Relaxed structures from a DFT study of these cases:
- benzoic acid adsorbed on methylated amorphous SiO2 (a model of SiOCH), with 2.8 Si-CH3 and 1.4 OH per nm²
- the reaction OH* + PhCOOH → C7H5O2* + H2O (PhCOOH = benzoic acid) on methylated amorphous SiO2 (a model of SiOCH), with 2.8 Si-CH3 and 1.4 OH per nm²
- the reaction PhCOOH → C7H5O2* + H* (by O-H scission, opening one of the surface's Si-O bonds; PhCOOH = benzoic acid) on methylated amorphous SiO2 (a model of SiOCH), with 2.8 Si-CH3 and 1.4 OH per nm²

They can include metastable forms and reference structures, such as a clean host or a free molecule. Learned potentials proposed many of the starting structures, and made any amorphous part.

A slab (C11H26O58Si29), relaxed in r2SCAN+rVV10 with the first 34 atoms held:
124
Lattice="12.0481 0 0 -0.1842 12.0409 0 0 0 32.5" pbc="T T F"
H 6.495 8.504 6
H 1.397 2.37 6.221
H 5.891 4.253 6.189
H 11.44 11.547 6.236
O 0.269 11.59 6.618
O 0.771 2.226 6.933
O 8.161 3.645 7.092
H 10.634 4.226 7.212
Si 6.606 3.958 7.436
Si 6.571 8.685 7.449
Si 0.771 0.764 7.654
O 7.192 10.182 7.744
H 2.94 4.14 7.884
Si 9.444 3.98 8.027
O 5.941 2.668 8.148
O 7.549 7.546 8.092
O 5.076 8.57 8.086
O 2.237 0.405 8.21
O 6.488 5.182 8.481
O 9.145 0.083 8.704
O 11.695 0.874 8.784
O 9.067 5.368 8.81
O 3.884 10.753 8.875
O 9.703 2.679 8.951
Si 7.654 6.183 8.968
Si 7.948 10.878 9
Si 3.326 0.06 9.346
Si 10.2 1.178 9.301
Si 4.285 9.267 9.312
O 8.806 9.659 9.647
O 2.968 8.441 9.835
O 6.863 11.426 10.101
O 5.329 9.28 10.562
O 2.308 11.819 10.685
Si 3.017 4.298 9.332
O 3.022 5.893 9.475
O 4.475 1.162 9.662
Si 5.369 2.513 9.67
O 4.384 3.742 9.992
O 1.802 3.6 10.151
O 7.306 6.461 10.516
Si 2.849 7.025 10.583
O 6.54 2.625 10.809
O 10.323 1.083 10.903
Si 9.203 9.48 11.213
O 1.405 6.791 11.286
O 11.728 3.252 11.542
O 10.679 10.026 11.487
O 4.128 7.044 11.595
Si 1.298 3.316 11.667
O 9.023 7.965 11.716
Si 7.095 11.468 11.712
Si 10.47 2.323 11.934
O 9.045 3.152 11.873
Si 7.682 7.085 11.95
Si 4.978 8.403 11.924
Si 7.582 2.413 12.037
Si 1.996 0.297 12.127
O 7.934 0.846 12.064
O 8.17 10.346 12.097
O 1.971 1.93 12.215
O 0.306 11.84 12.325
O 6.417 7.959 12.515
O 1.684 4.576 12.643
O 5.858 11.274 12.737
Si 1.153 6.122 12.75
Si 11.431 10.612 12.791
O 4.023 9.254 12.91
O 8.009 5.955 13.031
O 2.729 11.606 13.242
O 0.285 9.369 13.293
O 10.762 1.811 13.422
O 11.692 6.127 13.35
O 7.071 2.76 13.536
O 1.925 7.172 13.737
H 9.231 3.882 13.76
O 10.402 11.244 13.887
Si 3.338 10.284 13.959
Si 1.131 8.478 14.352
Si 5.959 11.259 14.395
Si 10.326 0.701 14.526
O 9.151 4.268 14.642
Si 8.498 5.766 14.575
H 7.009 9.101 14.683
H 8.24 10.356 14.736
O 8.772 1.012 14.837
O 6.232 0.734 14.925
Si 7.388 1.874 14.909
Si 11.3 6.474 14.934
O 2.276 9.482 14.888
O 9.708 6.799 14.957
C 7.227 10.106 15.045
O 4.49 10.805 14.96
H 6.215 5.484 15.415
O 0.055 7.849 15.381
H 11.459 4.148 15.739
C 7.089 6.063 15.717
H 6.818 7.121 15.681
O 11.131 0.879 15.897
H 4.04 0.293 15.986
H 0.046 0.696 15.953
H 0.88 5.077 16.095
C 11.837 5.12 16.055
H 7.182 10.101 16.137
O 1.735 0.468 16.153
C 7.218 2.783 16.492
H 6.339 3.428 16.483
O 3.851 1.019 16.615
C 2.538 1.171 16.749
H 8.095 3.378 16.733
H 7.335 5.819 16.75
H 11.487 5.307 17.072
H 7.069 2.034 17.274
H 4.123 3.169 17.648
C 2.179 2.26 17.686
H 0.155 1.573 17.919
C 3.121 3.225 18.051
C 0.885 2.318 18.205
C 2.764 4.247 18.918
C 0.543 3.33 19.089
H 3.491 5.003 19.189
C 1.477 4.297 19.442
H 11.589 3.367 19.499
H 1.202 5.093 20.124

A slab (C11H26O58Si29), relaxed in r2SCAN+rVV10 with the first 34 atoms held:
124
Lattice="12.0481 0 0 -0.1842 12.0409 0 0 0 32.5" pbc="T T F"
H 6.495 8.504 6
H 1.397 2.37 6.221
H 5.891 4.253 6.189
H 11.44 11.547 6.236
O 0.269 11.59 6.618
O 0.771 2.226 6.933
O 8.161 3.645 7.092
H 10.634 4.226 7.212
Si 6.606 3.958 7.436
Si 6.571 8.685 7.449
Si 0.771 0.764 7.654
O 7.192 10.182 7.744
H 2.94 4.14 7.884
Si 9.444 3.98 8.027
O 5.941 2.668 8.148
O 7.549 7.546 8.092
O 5.076 8.57 8.086
O 2.237 0.405 8.21
O 6.488 5.182 8.481
O 9.145 0.083 8.704
O 11.695 0.874 8.784
O 9.067 5.368 8.81
O 3.884 10.753 8.875
O 9.703 2.679 8.951
Si 7.654 6.183 8.968
Si 7.948 10.878 9
Si 3.326 0.06 9.346
Si 10.2 1.178 9.301
Si 4.285 9.267 9.312
O 8.806 9.659 9.647
O 2.968 8.441 9.835
O 6.863 11.426 10.101
O 5.329 9.28 10.562
O 2.308 11.819 10.685
Si 3.018 4.312 9.328
O 3.055 5.908 9.45
O 4.477 1.16 9.661
Si 5.366 2.513 9.671
O 4.371 3.734 9.994
O 1.784 3.67 10.164
O 7.306 6.472 10.515
Si 2.866 7.021 10.575
O 6.528 2.636 10.818
O 10.338 1.095 10.901
Si 9.209 9.489 11.212
O 1.424 6.753 11.279
O 10.689 10.039 11.465
O 11.733 3.268 11.572
O 4.138 7.038 11.593
Si 1.301 3.323 11.671
O 9.024 7.975 11.72
Si 7.099 11.474 11.715
O 9.041 3.169 11.847
Si 10.462 2.337 11.931
Si 7.677 7.101 11.95
Si 4.972 8.41 11.923
O 7.945 0.855 12.039
Si 7.586 2.418 12.034
Si 2.013 0.307 12.13
O 8.182 10.357 12.095
O 2.011 1.943 12.162
O 0.32 11.858 12.338
O 6.412 7.975 12.519
O 1.713 4.567 12.692
Si 1.166 6.129 12.756
Si 11.441 10.619 12.773
O 5.875 11.286 12.754
O 3.976 9.263 12.865
O 7.999 5.968 13.029
O 0.299 9.367 13.255
O 2.745 11.638 13.264
O 10.716 1.812 13.416
O 11.708 6.129 13.353
O 7.104 2.75 13.547
H 9.227 3.89 13.742
O 1.94 7.183 13.735
O 10.406 11.227 13.871
Si 3.359 10.296 13.956
H 2.625 3.892 14.282
Si 1.138 8.497 14.333
Si 5.966 11.265 14.423
Si 10.314 0.682 14.507
O 9.203 4.302 14.615
Si 8.51 5.78 14.565
H 7.017 9.121 14.741
H 8.267 10.359 14.716
O 8.75 0.925 14.817
O 6.202 0.749 14.949
Si 7.399 1.842 14.913
Si 11.299 6.498 14.931
O 9.71 6.83 14.939
O 2.264 9.515 14.88
O 1.307 2.18 14.971
O 3.102 3.503 15.043
O 4.533 10.719 14.952
C 7.263 10.135 15.062
H 6.242 5.459 15.431
O 0.059 7.874 15.363
C 2.379 2.469 15.479
H -0.013 1.324 15.69
H 11.523 4.176 15.718
C 7.111 6.049 15.726
H 6.826 7.103 15.705
O 11.177 0.879 15.848
C 11.832 5.158 16.072
H 0.873 5.172 16.175
H 7.251 10.161 16.155
H 1.599 12.031 16.216
C 7.372 2.763 16.498
C 2.987 1.728 16.597
H 6.544 3.466 16.553
H 8.306 3.292 16.671
C 2.548 0.427 16.846
H 7.377 5.798 16.754
H 11.411 5.314 17.068
H 4.3 3.312 17.202
H 7.234 2.019 17.285
C 3.976 2.298 17.397
C 2.929 11.733 17.875
H 2.609 10.713 18.045
C 4.518 1.569 18.444
C 4.095 0.265 18.676
H 5.276 2.016 19.077
H 4.348 11.733 19.486

A slab (C11H26O58Si29), relaxed in r2SCAN+rVV10 with the first 34 atoms held:
124
Lattice="12.0481 0 0 -0.1842 12.0409 0 0 0 32.5" pbc="T T F"
H 6.495 8.504 6
H 1.397 2.37 6.221
H 5.891 4.253 6.189
H 11.44 11.547 6.236
O 0.269 11.59 6.618
O 0.771 2.226 6.933
O 8.161 3.645 7.092
H 10.634 4.226 7.212
Si 6.606 3.958 7.436
Si 6.571 8.685 7.449
Si 0.771 0.764 7.654
O 7.192 10.182 7.744
H 2.94 4.14 7.884
Si 9.444 3.98 8.027
O 5.941 2.668 8.148
O 7.549 7.546 8.092
O 5.076 8.57 8.086
O 2.237 0.405 8.21
O 6.488 5.182 8.481
O 9.145 0.083 8.704
O 11.695 0.874 8.784
O 9.067 5.368 8.81
O 3.884 10.753 8.875
O 9.703 2.679 8.951
Si 7.654 6.183 8.968
Si 7.948 10.878 9
Si 3.326 0.06 9.346
Si 10.2 1.178 9.301
Si 4.285 9.267 9.312
O 8.806 9.659 9.647
O 2.968 8.441 9.835
O 6.863 11.426 10.101
O 5.329 9.28 10.562
O 2.308 11.819 10.685
Si 3.015 4.296 9.331
O 3.007 5.891 9.47
O 4.473 1.164 9.662
Si 5.368 2.514 9.671
O 4.384 3.746 9.991
O 1.803 3.593 10.151
O 7.307 6.464 10.515
Si 2.849 7.023 10.58
O 6.536 2.629 10.811
O 10.327 1.085 10.903
Si 9.207 9.486 11.214
O 1.408 6.791 11.295
O 11.732 3.253 11.549
O 10.683 10.033 11.491
O 4.138 7.029 11.581
Si 1.302 3.309 11.666
O 9.026 7.969 11.715
Si 7.092 11.468 11.716
Si 10.467 2.328 11.931
O 9.043 3.156 11.864
Si 7.684 7.091 11.948
Si 4.977 8.396 11.917
Si 7.581 2.415 12.037
Si 2.012 0.29 12.135
O 7.933 0.848 12.061
O 8.175 10.351 12.096
O 1.98 1.928 12.222
O 0.323 11.835 12.346
O 6.417 7.96 12.515
O 1.698 4.571 12.644
O 5.863 11.27 12.749
Si 1.16 6.118 12.757
Si 11.435 10.613 12.799
O 3.996 9.229 12.889
O 8.012 5.96 13.028
O 2.769 11.595 13.224
O 0.28 9.36 13.3
O 10.751 1.814 13.419
O 11.709 6.112 13.377
O 7.078 2.764 13.539
O 1.938 7.17 13.742
H 9.229 3.887 13.754
O 10.406 11.248 13.893
Si 3.361 10.275 13.955
Si 1.139 8.477 14.354
Si 5.96 11.261 14.415
Si 10.316 0.707 14.524
H 2.661 2.766 14.606
O 9.18 4.288 14.632
Si 8.514 5.78 14.568
H 7.038 9.126 14.73
H 8.267 10.382 14.715
O 8.762 1.003 14.843
H 3.394 5.135 14.77
O 6.207 0.744 14.93
Si 7.375 1.87 14.914
O 9.716 6.825 14.944
O 2.279 9.489 14.892
Si 11.303 6.476 14.954
O 4.523 10.726 14.959
C 7.265 10.141 15.058
H 6.249 5.464 15.42
O 0.076 7.845 15.395
C 3.041 3.165 15.539
C 3.444 4.488 15.637
O 1.854 0.56 15.694
C 7.112 6.061 15.717
H 6.824 7.114 15.686
H 0.058 0.778 15.843
H 11.456 4.157 15.765
O 11.144 0.902 15.887
C 11.792 5.134 16.109
H 0.829 5.114 16.227
H 7.25 10.163 16.15
C 2.667 0.936 16.52
C 7.232 2.788 16.492
H 6.34 3.414 16.509
C 3.134 2.328 16.652
H 8.107 3.395 16.705
H 7.365 5.813 16.749
C 3.897 4.987 16.855
H 4.187 6.029 16.935
H 11.359 5.314 17.097
H 2.7 11.251 17.19
H 7.121 2.04 17.281
O 3.216 0.096 17.406
C 3.628 2.818 17.862
C 3.988 4.154 17.965
H 3.708 2.158 18.715
H 4.348 4.544 18.909

A slab (C11H26O58Si29), relaxed in r2SCAN+rVV10 with the first 34 atoms held:
124
Lattice="12.0481 0 0 -0.1842 12.0409 0 0 0 32.5" pbc="T T F"
H 6.495 8.504 6
H 1.397 2.37 6.221
H 5.891 4.253 6.189
H 11.44 11.547 6.236
O 0.269 11.59 6.618
O 0.771 2.226 6.933
O 8.161 3.645 7.092
H 10.634 4.226 7.212
Si 6.606 3.958 7.436
Si 6.571 8.685 7.449
Si 0.771 0.764 7.654
O 7.192 10.182 7.744
H 2.94 4.14 7.884
Si 9.444 3.98 8.027
O 5.941 2.668 8.148
O 7.549 7.546 8.092
O 5.076 8.57 8.086
O 2.237 0.405 8.21
O 6.488 5.182 8.481
O 9.145 0.083 8.704
O 11.695 0.874 8.784
O 9.067 5.368 8.81
O 3.884 10.753 8.875
O 9.703 2.679 8.951
Si 7.654 6.183 8.968
Si 7.948 10.878 9
Si 3.326 0.06 9.346
Si 10.2 1.178 9.301
Si 4.285 9.267 9.312
O 8.806 9.659 9.647
O 2.968 8.441 9.835
O 6.863 11.426 10.101
O 5.329 9.28 10.562
O 2.308 11.819 10.685
Si 3.013 4.29 9.327
O 3.002 5.886 9.45
O 4.468 1.17 9.664
Si 5.37 2.516 9.674
O 4.392 3.757 9.982
O 1.807 3.585 10.15
O 7.321 6.443 10.529
Si 2.843 7.019 10.557
O 6.53 2.626 10.825
O 10.317 1.079 10.903
Si 9.21 9.473 11.21
O 1.407 6.788 11.27
O 11.721 3.245 11.532
O 4.164 7.015 11.527
O 10.688 10.025 11.469
Si 1.292 3.309 11.665
O 9.035 7.957 11.717
Si 7.096 11.454 11.715
Si 10.462 2.322 11.931
O 9.034 3.145 11.883
Si 4.975 8.397 11.918
Si 7.684 7.093 11.965
Si 2.009 0.29 12.133
O 7.924 0.837 12.069
Si 7.57 2.403 12.057
O 8.192 10.35 12.095
O 1.963 1.924 12.219
H 4.83 5.337 12.262
O 0.323 11.822 12.339
O 6.429 7.997 12.486
O 1.661 4.575 12.634
Si 1.14 6.124 12.734
O 5.869 11.233 12.742
O 3.948 9.236 12.836
Si 11.439 10.592 12.78
O 4.67 4.611 12.894
O 7.955 5.991 13.092
O 11.683 6.137 13.332
O 0.274 9.339 13.278
O 2.746 11.621 13.265
O 10.77 1.796 13.413
O 7.082 2.732 13.568
H 9.206 3.913 13.723
O 1.923 7.168 13.714
H 4.079 2.484 13.89
Si 3.355 10.262 13.943
O 10.424 11.227 13.891
C 4.481 5.185 14.095
O 4.679 6.363 14.304
Si 1.138 8.467 14.34
Si 5.98 11.201 14.409
Si 10.329 0.685 14.506
O 9.176 4.284 14.615
Si 8.512 5.78 14.616
H 7.038 9.052 14.727
H 8.277 10.307 14.713
O 6.25 0.679 14.933
O 8.79 0.983 14.85
Si 7.389 1.831 14.932
C 3.847 2.875 14.871
Si 11.31 6.474 14.923
O 9.73 6.826 14.938
O 2.257 9.502 14.871
O 4.532 10.689 14.937
C 7.271 10.069 15.05
C 4.005 4.237 15.128
O 0.079 7.839 15.384
H 3.332 0.964 15.688
H 11.411 4.152 15.734
H 0.05 0.689 15.889
O 11.159 0.881 15.882
C 3.414 2.027 15.882
H 6.445 5.316 15.89
C 7.261 6.03 15.931
H 6.827 7.028 15.855
H 0.894 5.013 15.982
C 11.853 5.105 16.022
H 7.25 10.094 16.142
C 3.718 4.745 16.398
C 7.252 2.704 16.536
H 6.29 3.207 16.639
H 3.848 5.807 16.571
H 8.057 3.412 16.71
H 7.749 5.944 16.905
C 3.127 2.536 17.143
H 11.583 5.313 17.06
H 7.299 1.928 17.304
C 3.277 3.896 17.401
H 2.795 1.87 17.932
H 3.051 4.291 18.384

A slab (C11H26O58Si29), relaxed in r2SCAN+rVV10 with the first 34 atoms held:
124
Lattice="12.0481 0 0 -0.1842 12.0409 0 0 0 32.5" pbc="T T F"
H 6.495 8.504 6
H 1.397 2.37 6.221
H 5.891 4.253 6.189
H 11.44 11.547 6.236
O 0.269 11.59 6.618
O 0.771 2.226 6.933
O 8.161 3.645 7.092
H 10.634 4.226 7.212
Si 6.606 3.958 7.436
Si 6.571 8.685 7.449
Si 0.771 0.764 7.654
O 7.192 10.182 7.744
H 2.94 4.14 7.884
Si 9.444 3.98 8.027
O 5.941 2.668 8.148
O 7.549 7.546 8.092
O 5.076 8.57 8.086
O 2.237 0.405 8.21
O 6.488 5.182 8.481
O 9.145 0.083 8.704
O 11.695 0.874 8.784
O 9.067 5.368 8.81
O 3.884 10.753 8.875
O 9.703 2.679 8.951
Si 7.654 6.183 8.968
Si 7.948 10.878 9
Si 3.326 0.06 9.346
Si 10.2 1.178 9.301
Si 4.285 9.267 9.312
O 8.806 9.659 9.647
O 2.968 8.441 9.835
O 6.863 11.426 10.101
O 5.329 9.28 10.562
O 2.308 11.819 10.685
Si 3.009 4.297 9.33
O 3.009 5.891 9.477
O 4.474 1.162 9.664
Si 5.365 2.515 9.671
O 4.375 3.74 9.995
O 1.787 3.594 10.133
O 7.31 6.459 10.523
Si 2.844 7.027 10.583
O 6.528 2.63 10.818
O 10.324 1.082 10.903
Si 9.201 9.472 11.212
O 1.4 6.811 11.289
O 11.717 3.258 11.545
O 10.681 10.023 11.466
O 4.128 7.034 11.591
Si 1.287 3.326 11.653
O 9.008 7.963 11.729
Si 7.095 11.46 11.713
Si 10.464 2.323 11.934
O 9.039 3.149 11.871
Si 4.956 8.41 11.917
Si 7.578 2.408 12.041
Si 7.658 7.092 11.967
Si 2.003 0.311 12.124
O 7.929 0.842 12.057
O 8.185 10.353 12.097
O 1.964 1.942 12.2
O 0.32 11.833 12.331
O 6.395 7.982 12.517
O 1.685 4.589 12.612
O 5.869 11.246 12.745
Si 1.161 6.134 12.752
O 3.939 9.28 12.822
Si 11.442 10.596 12.767
O 7.942 5.981 13.081
O 0.294 9.351 13.253
O 2.75 11.668 13.266
O 10.76 1.794 13.417
H 4.383 3.274 13.397
O 11.711 6.13 13.362
O 7.074 2.745 13.543
H 9.234 3.925 13.702
O 1.942 7.186 13.736
Si 3.343 10.303 13.927
O 10.424 11.219 13.885
H 4.481 5.678 13.968
Si 1.139 8.49 14.338
C 4.077 3.607 14.381
Si 5.977 11.221 14.41
Si 10.312 0.675 14.501
O 9.196 4.291 14.595
Si 8.524 5.783 14.598
C 4.136 4.956 14.699
H 8.271 10.311 14.712
O 8.768 0.989 14.821
H 7.022 9.071 14.755
O 6.225 0.703 14.925
Si 7.375 1.85 14.914
Si 11.308 6.503 14.938
O 9.726 6.849 14.904
O 2.251 9.541 14.861
O 4.533 10.679 14.938
H 3.589 1.633 15.064
C 7.266 10.091 15.061
C 3.621 2.685 15.317
O 0.062 7.883 15.371
O 4.478 7.599 15.55
H 11.382 4.209 15.833
H 6.389 5.417 15.767
O 11.14 0.855 15.878
C 7.274 6.032 15.906
H 6.958 7.075 15.92
H 4.357 8.51 15.866
H 11.901 0.296 16.038
C 3.717 5.39 15.958
H 0.86 5.081 16.076
C 11.819 5.172 16.091
H 7.257 10.131 16.154
C 3.696 6.821 16.335
C 7.247 2.747 16.502
C 3.223 3.114 16.58
H 6.322 3.32 16.564
H 8.095 3.399 16.689
C 3.262 4.463 16.898
H 7.709 5.804 16.882
H 11.535 5.428 17.115
H 7.214 1.985 17.286
H 2.877 2.396 17.313
O 3.052 7.275 17.252
H 2.937 4.823 17.866

A slab (C11H26O58Si29), relaxed in r2SCAN+rVV10 with the first 34 atoms held:
124
Lattice="12.0481 0 0 -0.1842 12.0409 0 0 0 32.5" pbc="T T F"
H 6.495 8.504 6
H 1.397 2.37 6.221
H 5.891 4.253 6.189
H 11.44 11.547 6.236
O 0.269 11.59 6.618
O 0.771 2.226 6.933
O 8.161 3.645 7.092
H 10.634 4.226 7.212
Si 6.606 3.958 7.436
Si 6.571 8.685 7.449
Si 0.771 0.764 7.654
O 7.192 10.182 7.744
H 2.94 4.14 7.884
Si 9.444 3.98 8.027
O 5.941 2.668 8.148
O 7.549 7.546 8.092
O 5.076 8.57 8.086
O 2.237 0.405 8.21
O 6.488 5.182 8.481
O 9.145 0.083 8.704
O 11.695 0.874 8.784
O 9.067 5.368 8.81
O 3.884 10.753 8.875
O 9.703 2.679 8.951
Si 7.654 6.183 8.968
Si 7.948 10.878 9
Si 3.326 0.06 9.346
Si 10.2 1.178 9.301
Si 4.285 9.267 9.312
O 8.806 9.659 9.647
O 2.968 8.441 9.835
O 6.863 11.426 10.101
O 5.329 9.28 10.562
O 2.308 11.819 10.685
Si 3.017 4.298 9.332
O 3.021 5.892 9.475
O 4.475 1.162 9.662
Si 5.368 2.513 9.671
O 4.384 3.742 9.991
O 1.801 3.601 10.151
O 7.307 6.461 10.516
Si 2.849 7.025 10.583
O 6.539 2.625 10.81
O 10.322 1.083 10.903
Si 9.203 9.48 11.213
O 1.405 6.792 11.288
O 11.728 3.253 11.542
O 10.678 10.028 11.486
O 4.129 7.043 11.593
Si 1.298 3.316 11.667
O 9.024 7.965 11.717
Si 7.094 11.468 11.712
Si 10.469 2.324 11.934
O 9.044 3.152 11.873
Si 4.978 8.402 11.922
Si 7.581 2.412 12.038
Si 7.682 7.085 11.951
Si 1.997 0.297 12.127
O 7.933 0.845 12.066
O 8.17 10.345 12.097
O 1.971 1.931 12.213
O 0.307 11.84 12.326
O 6.417 7.96 12.515
O 1.684 4.576 12.643
O 5.857 11.272 12.738
Si 1.153 6.122 12.752
Si 11.431 10.612 12.791
O 4.02 9.253 12.906
O 8.007 5.956 13.033
O 2.732 11.606 13.241
O 0.285 9.368 13.291
O 10.761 1.811 13.421
O 11.693 6.125 13.354
O 7.073 2.758 13.539
O 1.925 7.173 13.739
H 9.233 3.881 13.756
O 10.403 11.243 13.887
Si 3.338 10.283 13.956
Si 1.131 8.479 14.351
Si 5.961 11.257 14.396
Si 10.328 0.701 14.525
O 9.156 4.268 14.638
Si 8.5 5.764 14.576
H 7.006 9.098 14.692
H 8.241 10.35 14.728
O 8.775 1.01 14.843
O 6.232 0.731 14.927
Si 7.388 1.871 14.911
Si 11.3 6.476 14.937
O 2.275 9.485 14.887
O 9.708 6.799 14.959
C 7.23 10.106 15.045
O 4.493 10.794 14.96
H 6.219 5.476 15.423
O 0.054 7.852 15.381
C 7.096 6.051 15.725
H 6.827 7.109 15.707
H 11.424 4.162 15.779
H 0.059 0.709 15.942
O 11.142 0.879 15.893
H 4.043 0.128 16.103
H 0.882 5.056 16.067
C 11.839 5.129 16.064
H 7.193 10.108 16.137
O 1.757 0.507 16.156
C 7.215 2.774 16.497
H 6.304 3.373 16.511
H 8.068 3.409 16.719
O 3.88 0.817 16.78
C 2.58 1.087 16.849
H 7.347 5.792 16.754
H 11.532 5.347 17.089
H 7.124 2.016 17.279
H 0.145 1.79 17.748
C 2.265 2.147 17.834
H 4.312 2.725 18.125
C 0.936 2.379 18.192
C 3.285 2.914 18.405
C 0.635 3.368 19.116
C 2.973 3.912 19.316
H 11.652 3.542 19.397
C 1.649 4.138 19.675
H 3.764 4.512 19.75
H 1.408 4.916 20.39

A slab (C4H20O56Si29), relaxed in r2SCAN+rVV10 with the first 34 atoms held:
109
Lattice="12.0481 0 0 -0.1842 12.0409 0 0 0 32.5" pbc="T T F"
H 6.495 8.504 6
H 1.397 2.37 6.221
H 5.891 4.253 6.189
H 11.44 11.547 6.236
O 0.269 11.59 6.618
O 0.771 2.226 6.933
O 8.161 3.645 7.092
H 10.634 4.226 7.212
Si 6.606 3.958 7.436
Si 6.571 8.685 7.449
Si 0.771 0.764 7.654
O 7.192 10.182 7.744
H 2.94 4.14 7.884
Si 9.444 3.98 8.027
O 5.941 2.668 8.148
O 7.549 7.546 8.092
O 5.076 8.57 8.086
O 2.237 0.405 8.21
O 6.488 5.182 8.481
O 9.145 0.083 8.704
O 11.695 0.874 8.784
O 9.067 5.368 8.81
O 3.884 10.753 8.875
O 9.703 2.679 8.951
Si 7.654 6.183 8.968
Si 7.948 10.878 9
Si 3.326 0.06 9.346
Si 10.2 1.178 9.301
Si 4.285 9.267 9.312
O 8.806 9.659 9.647
O 2.968 8.441 9.835
O 6.863 11.426 10.101
O 5.329 9.28 10.562
O 2.308 11.819 10.685
Si 3.015 4.298 9.331
O 3.014 5.892 9.469
O 4.473 1.163 9.661
Si 5.366 2.514 9.669
O 4.384 3.745 9.991
O 1.801 3.599 10.151
O 7.306 6.462 10.516
Si 2.85 7.024 10.58
O 6.536 2.623 10.809
O 10.324 1.087 10.904
Si 9.203 9.48 11.212
O 1.408 6.792 11.288
O 11.726 3.261 11.543
O 10.683 10.024 11.478
O 4.136 7.032 11.583
Si 1.299 3.315 11.667
O 9.019 7.966 11.72
Si 7.094 11.466 11.714
Si 10.466 2.334 11.926
O 9.038 3.157 11.868
Si 4.968 8.402 11.919
Si 7.578 2.411 12.036
Si 7.673 7.091 11.952
Si 2.005 0.293 12.134
O 7.935 0.846 12.068
O 8.178 10.351 12.096
O 1.965 1.928 12.214
O 0.314 11.831 12.332
O 6.408 7.964 12.517
O 1.684 4.575 12.644
O 5.863 11.264 12.741
Si 1.157 6.123 12.751
Si 11.435 10.602 12.784
O 3.976 9.249 12.869
O 8 5.963 13.036
O 0.272 9.352 13.291
O 2.737 11.615 13.26
O 10.755 1.819 13.417
O 11.695 6.128 13.352
O 7.072 2.761 13.537
H 9.204 3.885 13.747
O 1.928 7.169 13.743
O 10.393 11.236 13.873
Si 3.353 10.28 13.959
Si 1.135 8.479 14.352
Si 5.965 11.242 14.407
Si 10.32 0.687 14.491
O 9.162 4.276 14.631
Si 8.498 5.773 14.577
H 7.07 9.113 14.683
H 8.28 10.386 14.735
O 6.231 0.724 14.926
O 8.785 1.031 14.857
Si 7.374 1.868 14.908
Si 11.3 6.483 14.931
O 2.266 9.497 14.883
O 4.532 10.714 14.948
O 9.71 6.805 14.959
C 7.273 10.122 15.045
H 6.222 5.485 15.437
O 0.062 7.848 15.385
H 11.419 4.167 15.71
C 7.101 6.059 15.733
H 6.835 7.118 15.714
O 11.264 0.751 15.804
H 0.878 5.046 16.047
C 11.835 5.117 16.044
H 7.229 10.111 16.137
H 11.216 1.534 16.354
C 7.21 2.777 16.491
H 6.291 3.363 16.52
H 8.053 3.429 16.7
H 7.359 5.803 16.76
H 11.513 5.305 17.07
H 7.14 2.024 17.28

A slab (C11H24O57Si29), relaxed in r2SCAN+rVV10 with the first 34 atoms held:
121
Lattice="12.0481 0 0 -0.1842 12.0409 0 0 0 32.5" pbc="T T F"
H 6.495 8.504 6
H 1.397 2.37 6.221
H 5.891 4.253 6.189
H 11.44 11.547 6.236
O 0.269 11.59 6.618
O 0.771 2.226 6.933
O 8.161 3.645 7.092
H 10.634 4.226 7.212
Si 6.606 3.958 7.436
Si 6.571 8.685 7.449
Si 0.771 0.764 7.654
O 7.192 10.182 7.744
H 2.94 4.14 7.884
Si 9.444 3.98 8.027
O 5.941 2.668 8.148
O 7.549 7.546 8.092
O 5.076 8.57 8.086
O 2.237 0.405 8.21
O 6.488 5.182 8.481
O 9.145 0.083 8.704
O 11.695 0.874 8.784
O 9.067 5.368 8.81
O 3.884 10.753 8.875
O 9.703 2.679 8.951
Si 7.654 6.183 8.968
Si 7.948 10.878 9
Si 3.326 0.06 9.346
Si 10.2 1.178 9.301
Si 4.285 9.267 9.312
O 8.806 9.659 9.647
O 2.968 8.441 9.835
O 6.863 11.426 10.101
O 5.329 9.28 10.562
O 2.308 11.819 10.685
Si 3.01 4.302 9.33
O 3.015 5.897 9.466
O 4.474 1.162 9.659
Si 5.361 2.515 9.669
O 4.378 3.744 9.989
O 1.791 3.614 10.149
O 7.311 6.464 10.518
Si 2.85 7.024 10.58
O 6.525 2.62 10.816
O 10.326 1.093 10.903
Si 9.207 9.483 11.211
O 1.407 6.797 11.29
O 11.727 3.268 11.548
O 10.687 10.032 11.473
O 4.137 7.031 11.582
Si 1.302 3.321 11.67
O 9.024 7.971 11.721
Si 7.099 11.47 11.712
O 9.027 3.171 11.843
Si 10.456 2.353 11.909
Si 4.97 8.4 11.917
Si 7.577 2.414 12.034
Si 7.679 7.093 11.953
Si 2.013 0.303 12.136
O 7.943 0.849 12.067
O 8.183 10.356 12.095
O 1.982 1.933 12.185
O 0.32 11.842 12.346
O 6.412 7.965 12.516
O 1.69 4.582 12.642
O 5.87 11.274 12.741
Si 1.157 6.125 12.753
Si 11.436 10.612 12.779
O 3.98 9.249 12.866
O 8.009 5.968 13.039
O 0.259 9.363 13.31
O 2.746 11.617 13.259
O 10.703 1.838 13.406
O 11.696 6.132 13.356
O 7.085 2.751 13.545
O 1.926 7.178 13.742
H 9.22 3.888 13.763
O 10.387 11.254 13.863
Si 3.356 10.279 13.956
Si 1.131 8.481 14.358
Si 5.969 11.244 14.405
Si 10.288 0.708 14.466
O 9.152 4.276 14.644
Si 8.501 5.777 14.582
H 7.063 9.114 14.7
H 8.284 10.377 14.713
O 6.222 0.723 14.938
O 8.771 1.006 14.895
Si 7.368 1.867 14.923
Si 11.307 6.472 14.941
O 2.269 9.496 14.878
O 4.541 10.702 14.945
O 9.716 6.804 14.968
C 7.28 10.127 15.043
O 1.072 1.794 15.18
H 6.225 5.478 15.431
O 0.063 7.847 15.395
H 11.462 4.146 15.725
C 7.095 6.065 15.728
H 6.813 7.12 15.693
O 11.197 0.817 15.826
C 0.511 0.963 15.848
H 0.89 5.055 16.064
C 11.847 5.111 16.051
H 7.252 10.133 16.136
H 3.075 0.986 16.467
C 7.206 2.78 16.504
H 6.292 3.373 16.532
H 8.057 3.422 16.712
C 1.188 0.013 16.751
H 7.345 5.824 16.761
C 2.562 0.166 16.954
H 11.513 5.293 17.075
H 11.313 10.859 17.159
H 7.134 2.027 17.293
C 0.326 10.981 17.335
C 3.062 11.303 17.747
H 4.129 11.416 17.894
C 1.02 10.071 18.116
C 2.385 10.234 18.326
H 0.5 9.228 18.552
H 2.927 9.519 18.934
